Crystal record: ZrNb3Ru (R3m)

This crystal was built from Ti4Ru (R-3m; itself a constructed crystal) by replacing Ti by Zr, then replacing 75% of the Zr by Nb in an ordered pattern.

The geometry is from r2SCAN (VASP, 450 eV cutoff) under symmetry constraints. Values from PBEsol (VASP) and the machine-learned potential PET-OMAD-S follow a separate relaxation.

Computing times, on virtual CPUs of a shared Intel Xeon server
Method | k-points | One run
r2SCAN (VASP) | 10×10×10 | 3.5 min on 2 CPUs
PBEsol (VASP) | 10×10×10 | 2.5 min on 1 CPU
MS-PBEl (VASP) | 10×10×10 | 9.1 min on 1 CPU
PET-OMAD-S | n/a | under 1 s on 1 CPU
One run is the wall time to compute the 5-atom cell from scratch, at fixed geometry with those k-points, plus any analysis of its bands, orbitals and charges, which differs between methods.

The density of states is a broadened average over interpolated bands, and can be 20% or more from the value at the Fermi level itself.

The crystal is trigonal (R3m). Its primitive cell in POSCAR format:
ZrNb3Ru
1.0
2.3244 1.342 4.6964
-2.3244 1.342 4.6964
0 -2.684 4.6964
Zr Nb Ru
1 3 1
Direct
0.1931 0.1931 0.1931
0.8011 0.8011 0.8011
0.4013 0.4013 0.4013
0.608 0.608 0.608
0.9965 0.9965 0.9965

Formation energy (eV/atom): r2SCAN gives −0.146, PBEsol gives −0.132, PET-OMAD-S gives −0.135
Volume per atom (Å³): r2SCAN gives 17.58, PBEsol gives 17.09, PET-OMAD-S gives 17.16
Bulk modulus (GPa): PET-OMAD-S gives 167
Density of states within 0.4 eV of E_F (states/eV per atom): r2SCAN gives 0.84, PBEsol gives 0.84

It has no band gap in r2SCAN.

At 0 K, PET-OMAD-S finds no imaginary vibration in a supercell of 40 atoms. Its r2SCAN energy of mixing from Zr4Ru and Nb4Ru in the R-3m structure is +80 meV/atom.